Relaxed structures from a DFT study of MoH2(cyclo[CCHCHCHCH])Cp adsorbed on Si-terminated hexagonal MoSi2(10-11)

They can include metastable forms and reference structures, such as a clean host or a free molecule. Learned potentials proposed many of the starting structures, and made any amorphous part.

A slab (C10H11Mo31Si70), relaxed in rev-vdW-DF2 with the first 45 atoms held:
122
Lattice="13.8718 0 0 -5.2924 12.8226 0 0 0 25" pbc="T T F"
Si 7.802 1.327 6.018
Si 2.546 1.763 6
Si 3.97 3.891 6.018
Si -1.287 4.328 6
Si 0.137 6.456 6.018
Si 8.752 6.892 6
Si -3.696 9.02 6.018
Si 4.919 9.457 6
Si 6.343 11.585 6.018
Si 1.086 12.021 6
Si 11.927 1.24 6.596
Si 8.094 3.804 6.596
Si 4.261 6.369 6.596
Si 0.429 8.933 6.596
Si -3.404 11.498 6.596
Si 5.538 2.025 7.139
Mo 0.258 2.458 7.148
Si 1.705 4.59 7.139
Mo 10.297 5.023 7.148
Si -2.128 7.154 7.139
Mo 6.464 7.587 7.148
Si 7.911 9.719 7.139
Mo 2.631 10.152 7.148
Si 4.079 12.283 7.139
Mo -1.202 12.716 7.148
Mo 9.633 1.958 7.717
Mo 5.8 4.523 7.717
Mo 1.968 7.087 7.717
Mo -1.865 9.652 7.717
Mo 8.174 12.216 7.717
Mo 7.054 0.176 8.287
Si 1.803 0.589 8.296
Mo 3.221 2.74 8.287
Si 11.842 3.153 8.296
Mo -0.612 5.305 8.287
Si 8.009 5.718 8.296
Mo 9.427 7.869 8.287
Si 4.176 8.282 8.296
Mo 5.594 10.434 8.287
Si 0.343 10.847 8.296
Si 11.172 0.112 8.839
Si 7.34 2.676 8.839
Si 3.507 5.241 8.839
Si -0.326 7.805 8.839
Si -4.159 10.37 8.839
Si 4.674 0.867 9.421
Si 13.312 1.325 9.386
Si 0.85 3.431 9.437
Si 9.471 3.887 9.39
Si 10.899 5.996 9.424
Si 5.647 6.459 9.368
Si 7.062 8.584 9.419
Si 1.805 9.016 9.373
Si 3.218 11.134 9.424
Si -2.025 11.574 9.374
Si 8.814 0.779 10.063
Si 4.963 3.353 10.059
Si 1.137 5.899 10.091
Si -2.7 8.47 10.08
Si 7.334 11.045 10.082
Mo 11.018 1.962 10.482
Mo 7.173 4.537 10.543
Si 8.629 6.709 10.533
Mo 3.363 7.086 10.493
Mo -0.491 9.644 10.477
Mo -4.327 12.219 10.479
Si 2.419 1.53 10.615
Si -1.428 4.117 10.601
Si 4.781 9.258 10.584
Si 0.937 11.793 10.578
Mo 6.551 1.457 11.126
Mo 2.697 4.013 11.159
Mo -1.134 6.613 11.174
Mo 8.915 9.198 11.171
Mo 5.061 11.747 11.176
Mo 0.075 2.218 11.634
Mo 10.095 4.789 11.634
Mo 6.318 7.383 11.581
Mo 2.442 9.911 11.609
Mo -1.402 12.448 11.602
Si 12.56 0.138 11.838
Si 8.78 2.647 11.837
Si 1.07 7.837 11.835
Si -2.762 10.374 11.823
Si 4.892 5.371 11.902
Si 10.41 7.258 12.244
Si 6.574 9.832 12.227
Si 2.73 12.377 12.213
Si 4.306 1.999 12.284
Si 0.346 4.717 12.257
Si 6.279 3.425 12.617
Si 1.669 0.333 12.83
Si 10.269 0.976 12.849
Si 11.703 2.939 12.835
Si 7.936 5.722 12.789
Si 2.636 6.005 12.839
Si 4.029 8.124 12.818
Si -1.232 8.665 12.838
Si 0.202 10.638 12.833
Si 8.774 11.252 12.831
H 2.645 3.392 12.949
H 4.01 2.235 13.934
Mo 4.058 3.998 14.05
C 6.362 3.929 14.432
C 7.101 5.203 14.724
H 6.55 6.139 14.839
H 6.901 1.837 15.011
C 7.1 2.906 15.112
H 1.535 5.434 15.142
H 1.67 2.744 15.349
C 2.41 4.864 15.448
C 2.465 3.446 15.594
C 8.16 4.855 15.626
C 8.18 3.472 15.812
C 3.652 5.418 15.916
H 3.913 6.473 15.939
H 8.859 5.567 16.062
C 3.742 3.124 16.167
H 4.097 2.128 16.42
H 8.927 2.914 16.374
C 4.448 4.341 16.375
H 5.447 4.426 16.794

A slab (C10H11Mo31Si70), relaxed in rev-vdW-DF2 with the first 45 atoms held:
122
Lattice="13.8718 0 0 -5.2924 12.8226 0 0 0 25" pbc="T T F"
Si 7.802 1.327 6.018
Si 2.546 1.763 6
Si 3.97 3.891 6.018
Si -1.287 4.328 6
Si 0.137 6.456 6.018
Si 8.752 6.892 6
Si -3.696 9.02 6.018
Si 4.919 9.457 6
Si 6.343 11.585 6.018
Si 1.086 12.021 6
Si 11.927 1.24 6.596
Si 8.094 3.804 6.596
Si 4.261 6.369 6.596
Si 0.429 8.933 6.596
Si -3.404 11.498 6.596
Si 5.538 2.025 7.139
Mo 0.258 2.458 7.148
Si 1.705 4.59 7.139
Mo 10.297 5.023 7.148
Si -2.128 7.154 7.139
Mo 6.464 7.587 7.148
Si 7.911 9.719 7.139
Mo 2.631 10.152 7.148
Si 4.079 12.283 7.139
Mo -1.202 12.716 7.148
Mo 9.633 1.958 7.717
Mo 5.8 4.523 7.717
Mo 1.968 7.087 7.717
Mo -1.865 9.652 7.717
Mo 8.174 12.216 7.717
Mo 7.054 0.176 8.287
Si 1.803 0.589 8.296
Mo 3.221 2.74 8.287
Si 11.842 3.153 8.296
Mo -0.612 5.305 8.287
Si 8.009 5.718 8.296
Mo 9.427 7.869 8.287
Si 4.176 8.282 8.296
Mo 5.594 10.434 8.287
Si 0.343 10.847 8.296
Si 11.172 0.112 8.839
Si 7.34 2.676 8.839
Si 3.507 5.241 8.839
Si -0.326 7.805 8.839
Si -4.159 10.37 8.839
Si 4.692 0.867 9.423
Si 13.314 1.334 9.361
Si 0.858 3.455 9.423
Si 9.47 3.885 9.373
Si 10.882 6.005 9.424
Si 5.638 6.445 9.38
Si 7.045 8.552 9.425
Si 1.816 9.017 9.386
Si 3.22 11.123 9.433
Si -2.026 11.581 9.389
Si 8.798 0.771 10.09
Si 4.964 3.341 10.081
Si 1.131 5.917 10.083
Si -2.682 8.471 10.058
Si 7.33 11.006 10.075
Si 2.418 1.579 10.534
Mo 11.025 1.948 10.517
Mo 7.171 4.518 10.476
Mo 3.342 7.093 10.478
Mo -0.478 9.654 10.481
Mo -4.33 12.226 10.542
Si -1.427 4.127 10.579
Si 8.601 6.663 10.579
Si 4.823 9.242 10.631
Si 0.949 11.812 10.602
Mo 8.929 9.142 11.118
Mo 5.068 11.739 11.128
Mo 6.526 1.483 11.171
Mo 2.708 4.07 11.174
Mo -1.142 6.616 11.174
Mo 0.104 2.246 11.581
Mo 10.107 4.786 11.606
Mo 6.263 7.328 11.619
Mo 2.453 9.915 11.629
Mo -1.405 12.483 11.632
Si 12.561 0.184 11.81
Si 8.729 2.716 11.835
Si 4.909 5.246 11.823
Si 1.063 7.835 11.841
Si -2.713 10.334 11.832
Si 4.201 2.129 12.244
Si 0.363 4.697 12.224
Si 10.402 7.251 12.208
Si 2.726 12.411 12.263
Si 6.716 9.649 12.436
Si 8.671 11.083 12.614
Si 1.731 0.594 12.794
Si 11.685 3.042 12.807
Si 6.437 3.53 12.84
Si 7.866 5.503 12.836
Si 2.566 6.124 12.83
Si 4.03 8.033 12.818
Si -1.226 8.668 12.849
Si 0.209 10.631 12.834
Si 10.236 0.863 12.869
H 5.153 11.016 12.866
H 12.388 0.501 13.751
Mo 6.465 11.724 13.995
C 8.758 11.619 14.428
C 0.963 0.038 14.737
H 3.943 10.23 14.757
H 0.445 0.981 14.926
H 9.259 9.494 14.916
C 9.496 10.553 15.039
C 4.738 10.8 15.235
H 9.186 0.058 15.276
C 4.724 12.208 15.478
C -3.238 12.448 15.576
H 6.253 9.22 15.75
C -3.249 11.063 15.71
C 5.961 10.267 15.753
H 2.793 0.303 16.003
C 5.952 12.553 16.125
H -2.494 10.463 16.216
C 6.693 11.354 16.313
H 11.542 0.726 16.442
H 7.664 11.285 16.794

A slab (Mo30Si70), relaxed in rev-vdW-DF2 with the first 45 atoms held:
100
Lattice="13.8718 0 0 -5.2924 12.8226 0 0 0 20" pbc="T T F"
Si 7.802 1.327 6.018
Si 2.546 1.763 6
Si 3.97 3.891 6.018
Si -1.287 4.328 6
Si 0.137 6.456 6.018
Si 8.752 6.892 6
Si -3.696 9.02 6.018
Si 4.919 9.457 6
Si 6.343 11.585 6.018
Si 1.086 12.021 6
Si 11.927 1.24 6.596
Si 8.094 3.804 6.596
Si 4.261 6.369 6.596
Si 0.429 8.933 6.596
Si -3.404 11.498 6.596
Si 5.538 2.025 7.139
Mo 0.258 2.458 7.148
Si 1.705 4.59 7.139
Mo 10.297 5.023 7.148
Si -2.128 7.154 7.139
Mo 6.464 7.587 7.148
Si 7.911 9.719 7.139
Mo 2.631 10.152 7.148
Si 4.079 12.283 7.139
Mo -1.202 12.716 7.148
Mo 9.633 1.958 7.717
Mo 5.8 4.523 7.717
Mo 1.968 7.087 7.717
Mo -1.865 9.652 7.717
Mo 8.174 12.216 7.717
Mo 7.054 0.176 8.287
Si 1.803 0.589 8.296
Mo 3.221 2.74 8.287
Si 11.842 3.153 8.296
Mo -0.612 5.305 8.287
Si 8.009 5.718 8.296
Mo 9.427 7.869 8.287
Si 4.176 8.282 8.296
Mo 5.594 10.434 8.287
Si 0.343 10.847 8.296
Si 11.172 0.112 8.839
Si 7.34 2.676 8.839
Si 3.507 5.241 8.839
Si -0.326 7.805 8.839
Si -4.159 10.37 8.839
Si 4.683 0.875 9.429
Si 13.305 1.326 9.374
Si 0.851 3.439 9.429
Si 9.472 3.891 9.375
Si 10.89 6.004 9.429
Si 5.64 6.455 9.374
Si 7.057 8.569 9.429
Si 1.807 9.02 9.374
Si 3.224 11.133 9.428
Si -2.026 11.584 9.374
Si 8.796 0.778 10.088
Si 4.963 3.343 10.089
Si 1.13 5.906 10.088
Si -2.702 8.471 10.088
Si 7.337 11.036 10.088
Mo 11.009 1.958 10.477
Mo 7.176 4.522 10.477
Mo 3.343 7.087 10.477
Mo -0.49 9.652 10.476
Mo -4.323 12.216 10.477
Si 2.402 1.547 10.593
Si -1.431 4.111 10.593
Si 8.608 6.676 10.594
Si 4.775 9.24 10.594
Si 0.943 11.805 10.594
Mo 6.532 1.48 11.176
Mo 2.7 4.045 11.175
Mo -1.134 6.609 11.174
Mo 8.906 9.175 11.177
Mo 5.073 11.738 11.174
Mo 0.071 2.211 11.611
Mo 10.11 4.776 11.612
Mo 6.278 7.341 11.612
Mo 2.445 9.904 11.611
Mo -1.388 12.469 11.611
Si 12.561 0.133 11.838
Si 8.729 2.697 11.839
Si 4.894 5.265 11.839
Si 1.063 7.825 11.838
Si -2.769 10.391 11.838
Si 4.205 2.114 12.236
Si 0.372 4.678 12.236
Si 10.413 7.243 12.236
Si 6.58 9.808 12.236
Si 2.746 12.372 12.235
Si 1.663 0.383 12.83
Si 10.25 0.989 12.834
Si 11.701 2.948 12.83
Si 6.418 3.555 12.832
Si 7.868 5.513 12.83
Si 2.583 6.121 12.835
Si 4.037 8.076 12.83
Si -1.247 8.681 12.833
Si 0.203 10.641 12.83
Si 8.792 11.249 12.833
